Relaxed structures: P-3m1 MgCl2(0001) on F-43m InAs(110)

12 cells of MgCl2(0001) on 5 of InAs(110), with [1-210] along [1-11]; the film is strained by −0.8% and −2.8% in the plane and +2.6% along its normal. The learned potential PET-MAD placed the film on the substrate, for up to three pairs of terminations. DFT then relaxed up to 6 Å on each side of the interface, with the rest of the substrate held and the rest of the film rigid, and the same atoms of each slab alone.

The interface (55 As, 96 Cl, 55 In and 48 Mg atoms), relaxed in r2SCAN+rVV10:
254
Lattice="-8.6093 6.0877 0 -4.3047 -12.1754 0 0 0 60.48" pbc="T T F"
As -6.452 -10.453 7.33
As -10.756 -4.366 7.33
As -6.452 -4.366 7.33
As -2.147 -4.366 7.33
As -6.452 1.722 7.33
In -4.302 -11.742 8.063
In -8.607 -5.654 8.063
In -4.302 -5.654 8.063
In -8.607 0.433 8.063
In -4.302 0.433 8.063
In -6.447 -9.142 9.642
In -10.752 -3.054 9.642
In -6.447 -3.054 9.642
In -2.143 -3.054 9.642
In -6.447 3.034 9.642
As -8.6 -7.621 9.764
As -4.296 -7.621 9.764
As -8.6 -1.533 9.764
As -4.296 -1.533 9.764
As -8.6 4.554 9.764
In -4.301 -12.154 11.916
As -6.453 -10.622 11.857
In -8.606 -6.067 11.916
In -4.301 -6.067 11.916
As -10.758 -4.535 11.857
As -6.453 -4.535 11.857
As -2.148 -4.535 11.857
In -8.606 0.021 11.916
In -4.301 0.021 11.916
As -6.453 1.553 11.857
In -6.457 -9.132 14.033
As -8.609 -7.61 14.033
As -4.305 -7.61 14.033
In -10.762 -3.044 14.033
In -6.457 -3.044 14.033
In -2.152 -3.044 14.033
As -8.609 -1.522 14.033
As -4.305 -1.522 14.033
In -6.457 3.044 14.033
As -8.609 4.566 14.033
In -8.609 -6.088 16.186
In -4.305 -6.088 16.186
As -10.762 -4.566 16.186
As -6.457 -4.566 16.186
As -2.152 -4.566 16.186
In -8.609 0 16.186
In -4.305 0 16.186
In 0 0 16.186
As -6.457 1.522 16.186
As -2.152 1.522 16.186
In -6.457 -9.132 18.338
As -8.609 -7.61 18.338
As -4.305 -7.61 18.338
In -10.762 -3.044 18.338
In -6.457 -3.044 18.338
In -2.152 -3.044 18.338
As -8.609 -1.522 18.338
As -4.305 -1.522 18.338
In -6.457 3.044 18.338
As -8.609 4.566 18.338
In -8.609 -6.088 20.49
In -4.305 -6.088 20.49
As -10.762 -4.566 20.49
As -6.457 -4.566 20.49
As -2.152 -4.566 20.49
In -8.609 0 20.49
In -4.305 0 20.49
In 0 0 20.49
As -6.457 1.522 20.49
As -2.152 1.522 20.49
In -6.457 -9.132 22.643
As -8.609 -7.61 22.643
As -4.305 -7.61 22.643
In -10.762 -3.044 22.643
In -6.457 -3.044 22.643
In -2.152 -3.044 22.643
As -8.609 -1.522 22.643
As -4.305 -1.522 22.643
In -6.457 3.044 22.643
As -8.609 4.566 22.643
In -4.308 -12.151 24.76
As -6.461 -10.622 24.817
In -8.611 -6.072 24.769
In -4.309 -6.077 24.77
As -10.764 -4.538 24.816
As -6.46 -4.543 24.813
As -2.158 -4.546 24.807
In -8.612 0.014 24.767
In -4.303 0.016 24.766
As -6.458 1.542 24.806
As -8.612 -7.619 26.922
As -4.309 -7.616 26.929
As -8.614 -1.544 26.911
As -4.311 -1.538 26.913
As -8.613 4.547 26.896
In -6.459 -9.149 27.038
In -10.77 -3.065 27.034
In -6.46 -3.069 27.028
In -2.156 -3.064 27.014
In -6.46 3.026 27.01
In -4.31 -11.759 28.608
In -8.618 -5.653 28.635
In -4.305 -5.645 28.638
In -8.61 0.43 28.605
In -4.319 0.431 28.619
As -6.46 -10.474 29.331
As -10.78 -4.369 29.34
As -6.465 -4.353 29.345
As -2.139 -4.354 29.321
As -6.471 1.736 29.317
Cl -3.499 -7.731 32.581
Cl -9.571 -7.234 32.592
Cl -12.474 -5.206 32.585
Cl -3.162 -4.187 32.643
Cl -9.199 -3.682 32.601
Cl -5.981 -2.149 32.62
Cl -2.778 -0.634 32.6
Cl -8.864 -0.127 32.568
Cl -8.512 3.419 32.57
Cl -6.72 -9.236 32.665
Cl -6.35 -5.724 32.653
Cl -5.603 1.389 32.66
Mg -5.516 -7.573 34.047
Mg -2.298 -6.054 33.984
Mg -8.392 -5.544 34.014
Mg -5.171 -4.017 34.04
Mg -11.256 -3.514 33.957
Mg -1.934 -2.501 33.985
Mg -8.025 -1.99 33.986
Mg -4.798 -0.475 34.041
Mg -1.581 1.053 34.005
Mg -7.671 1.562 33.977
Mg -4.44 3.089 34.045
Mg -7.319 5.105 33.965
Cl -4.661 -9.447 35.395
Cl -7.567 -7.396 35.435
Cl -4.316 -5.892 35.42
Cl -10.441 -5.378 35.37
Cl -7.206 -3.847 35.412
Cl -3.957 -2.332 35.419
Cl -10.069 -1.828 35.366
Cl -0.738 -0.821 35.377
Cl -6.858 -0.301 35.397
Cl -3.597 1.211 35.429
Cl -9.702 1.719 35.372
Cl -6.497 3.257 35.389
Cl -6.729 -9.287 38.505
Cl -3.501 -7.765 38.505
Cl -9.599 -7.258 38.505
Cl -6.37 -5.736 38.505
Cl -12.469 -5.229 38.505
Cl -3.142 -4.214 38.505
Cl -9.24 -3.707 38.505
Cl -6.011 -2.185 38.505
Cl -2.783 -0.663 38.505
Cl -8.881 -0.156 38.505
Cl -5.653 1.366 38.505
Cl -8.523 3.395 38.505
Mg -5.536 -7.599 39.899
Mg -2.308 -6.077 39.899
Mg -8.406 -5.57 39.899
Mg -5.177 -4.048 39.899
Mg -11.276 -3.541 39.899
Mg -1.949 -2.526 39.899
Mg -8.047 -2.019 39.899
Mg -4.819 -0.497 39.899
Mg -1.59 1.025 39.899
Mg -7.688 1.532 39.899
Mg -4.46 3.054 39.899
Mg -7.33 5.084 39.899
Cl -4.703 -9.464 41.294
Cl -7.572 -7.434 41.294
Cl -4.344 -5.913 41.294
Cl -10.442 -5.405 41.294
Cl -7.214 -3.883 41.294
Cl -3.985 -2.361 41.294
Cl -10.084 -1.854 41.294
Cl -0.757 -0.839 41.294
Cl -6.855 -0.332 41.294
Cl -3.627 1.19 41.294
Cl -9.725 1.697 41.294
Cl -6.496 3.219 41.294
Cl -6.729 -9.287 44.502
Cl -3.501 -7.765 44.502
Cl -9.599 -7.258 44.502
Cl -6.37 -5.736 44.502
Cl -12.469 -5.229 44.502
Cl -3.142 -4.214 44.502
Cl -9.24 -3.707 44.502
Cl -6.011 -2.185 44.502
Cl -2.783 -0.663 44.502
Cl -8.881 -0.156 44.502
Cl -5.653 1.366 44.502
Cl -8.523 3.395 44.502
Mg -5.536 -7.599 45.896
Mg -2.308 -6.077 45.896
Mg -8.406 -5.57 45.896
Mg -5.177 -4.048 45.896
Mg -11.276 -3.541 45.896
Mg -1.949 -2.526 45.896
Mg -8.047 -2.019 45.896
Mg -4.819 -0.497 45.896
Mg -1.59 1.025 45.896
Mg -7.688 1.532 45.896
Mg -4.46 3.054 45.896
Mg -7.33 5.084 45.896
Cl -4.703 -9.464 47.291
Cl -7.572 -7.434 47.291
Cl -4.344 -5.913 47.291
Cl -10.442 -5.405 47.291
Cl -7.214 -3.883 47.291
Cl -3.985 -2.361 47.291
Cl -10.084 -1.854 47.291
Cl -0.757 -0.839 47.291
Cl -6.855 -0.332 47.291
Cl -3.627 1.19 47.291
Cl -9.725 1.697 47.291
Cl -6.496 3.219 47.291
Cl -6.743 -9.316 50.405
Cl -3.514 -7.794 50.405
Cl -9.612 -7.287 50.405
Cl -6.384 -5.765 50.405
Cl -12.482 -5.258 50.405
Cl -3.155 -4.243 50.405
Cl -9.254 -3.736 50.405
Cl -6.025 -2.214 50.405
Cl -2.797 -0.692 50.405
Cl -8.895 -0.184 50.405
Cl -5.666 1.337 50.405
Cl -8.536 3.367 50.405
Mg -5.551 -7.629 51.791
Mg -2.323 -6.107 51.791
Mg -8.421 -5.599 51.791
Mg -5.192 -4.077 51.791
Mg -11.291 -3.57 51.791
Mg -1.964 -2.556 51.791
Mg -8.062 -2.048 51.791
Mg -4.834 -0.526 51.791
Mg -1.605 0.996 51.791
Mg -7.704 1.503 51.791
Mg -4.475 3.025 51.791
Mg -7.345 5.054 51.791
Cl -4.715 -9.493 53.19
Cl -7.585 -7.463 53.19
Cl -4.356 -5.941 53.19
Cl -10.455 -5.434 53.19
Cl -7.226 -3.912 53.19
Cl -3.998 -2.39 53.19
Cl -10.096 -1.883 53.19
Cl -0.769 -0.868 53.19
Cl -6.868 -0.361 53.19
Cl -3.639 1.161 53.19
Cl -9.737 1.668 53.19
Cl -6.509 3.19 53.19

The strained slab of P-3m1 MgCl2(0001) alone (96 Cl and 48 Mg atoms), relaxed in r2SCAN+rVV10:
144
Lattice="-8.6093 6.0877 0 -4.3047 -12.1754 0 0 0 33.6" pbc="T T F"
Cl -6.705 -9.263 6.517
Cl -3.478 -7.74 6.517
Cl -9.576 -7.233 6.518
Cl -6.347 -5.711 6.516
Cl -12.446 -5.204 6.517
Cl -3.118 -4.188 6.517
Cl -9.217 -3.681 6.517
Cl -5.989 -2.159 6.517
Cl -2.76 -0.638 6.517
Cl -8.858 -0.13 6.517
Cl -5.629 1.391 6.517
Cl -8.5 3.42 6.517
Mg -5.514 -7.573 7.916
Mg -2.284 -6.052 7.917
Mg -8.383 -5.544 7.916
Mg -5.155 -4.022 7.916
Mg -11.254 -3.515 7.915
Mg -1.926 -2.5 7.917
Mg -8.024 -1.993 7.916
Mg -4.797 -0.471 7.916
Mg -1.568 1.051 7.916
Mg -7.665 1.559 7.916
Mg -4.437 3.08 7.916
Mg -7.308 5.11 7.917
Cl -4.68 -9.438 9.304
Cl -7.548 -7.409 9.305
Cl -4.321 -5.887 9.305
Cl -10.418 -5.38 9.305
Cl -7.19 -3.858 9.305
Cl -3.961 -2.337 9.305
Cl -10.061 -1.828 9.304
Cl -0.733 -0.814 9.306
Cl -6.831 -0.307 9.305
Cl -3.603 1.215 9.305
Cl -9.7 1.723 9.305
Cl -6.471 3.244 9.305
Cl -6.722 -9.292 12.398
Cl -3.494 -7.77 12.398
Cl -9.592 -7.263 12.398
Cl -6.363 -5.741 12.398
Cl -12.462 -5.233 12.398
Cl -3.135 -4.219 12.398
Cl -9.233 -3.711 12.398
Cl -6.005 -2.19 12.398
Cl -2.776 -0.668 12.398
Cl -8.874 -0.16 12.398
Cl -5.646 1.362 12.398
Cl -8.516 3.391 12.398
Mg -5.529 -7.604 13.793
Mg -2.301 -6.082 13.793
Mg -8.399 -5.575 13.793
Mg -5.171 -4.053 13.793
Mg -11.269 -3.545 13.793
Mg -1.942 -2.531 13.793
Mg -8.04 -2.023 13.793
Mg -4.812 -0.501 13.793
Mg -1.583 1.02 13.793
Mg -7.682 1.528 13.793
Mg -4.453 3.05 13.793
Mg -7.323 5.079 13.793
Cl -4.696 -9.468 15.187
Cl -7.566 -7.439 15.187
Cl -4.337 -5.917 15.187
Cl -10.435 -5.41 15.187
Cl -7.207 -3.888 15.187
Cl -3.978 -2.366 15.187
Cl -10.077 -1.859 15.187
Cl -0.75 -0.844 15.187
Cl -6.848 -0.337 15.187
Cl -3.62 1.185 15.187
Cl -9.718 1.693 15.187
Cl -6.49 3.214 15.187
Cl -6.722 -9.292 18.395
Cl -3.494 -7.77 18.395
Cl -9.592 -7.263 18.395
Cl -6.363 -5.741 18.395
Cl -12.462 -5.233 18.395
Cl -3.135 -4.219 18.395
Cl -9.233 -3.711 18.395
Cl -6.005 -2.19 18.395
Cl -2.776 -0.668 18.395
Cl -8.874 -0.16 18.395
Cl -5.646 1.362 18.395
Cl -8.516 3.391 18.395
Mg -5.529 -7.604 19.79
Mg -2.301 -6.082 19.79
Mg -8.399 -5.575 19.79
Mg -5.171 -4.053 19.79
Mg -11.269 -3.545 19.79
Mg -1.942 -2.531 19.79
Mg -8.04 -2.023 19.79
Mg -4.812 -0.501 19.79
Mg -1.583 1.02 19.79
Mg -7.682 1.528 19.79
Mg -4.453 3.05 19.79
Mg -7.323 5.079 19.79
Cl -4.696 -9.468 21.184
Cl -7.566 -7.439 21.184
Cl -4.337 -5.917 21.184
Cl -10.435 -5.41 21.184
Cl -7.207 -3.888 21.184
Cl -3.978 -2.366 21.184
Cl -10.077 -1.859 21.184
Cl -0.75 -0.844 21.184
Cl -6.848 -0.337 21.184
Cl -3.62 1.185 21.184
Cl -9.718 1.693 21.184
Cl -6.49 3.214 21.184
Cl -6.736 -9.321 24.298
Cl -3.507 -7.799 24.298
Cl -9.606 -7.291 24.298
Cl -6.377 -5.769 24.298
Cl -12.475 -5.262 24.298
Cl -3.149 -4.248 24.298
Cl -9.247 -3.74 24.298
Cl -6.018 -2.218 24.298
Cl -2.79 -0.696 24.298
Cl -8.888 -0.189 24.298
Cl -5.66 1.333 24.298
Cl -8.529 3.362 24.298
Mg -5.544 -7.633 25.684
Mg -2.316 -6.111 25.684
Mg -8.414 -5.604 25.684
Mg -5.186 -4.082 25.684
Mg -11.284 -3.575 25.684
Mg -1.957 -2.56 25.684
Mg -8.056 -2.053 25.684
Mg -4.827 -0.531 25.684
Mg -1.599 0.991 25.684
Mg -7.697 1.498 25.684
Mg -4.468 3.02 25.684
Mg -7.338 5.049 25.684
Cl -4.708 -9.497 27.084
Cl -7.578 -7.468 27.084
Cl -4.35 -5.946 27.084
Cl -10.448 -5.439 27.084
Cl -7.22 -3.917 27.084
Cl -3.991 -2.395 27.084
Cl -10.089 -1.888 27.084
Cl -0.762 -0.873 27.084
Cl -6.861 -0.366 27.084
Cl -3.632 1.156 27.084
Cl -9.73 1.664 27.084
Cl -6.502 3.186 27.084
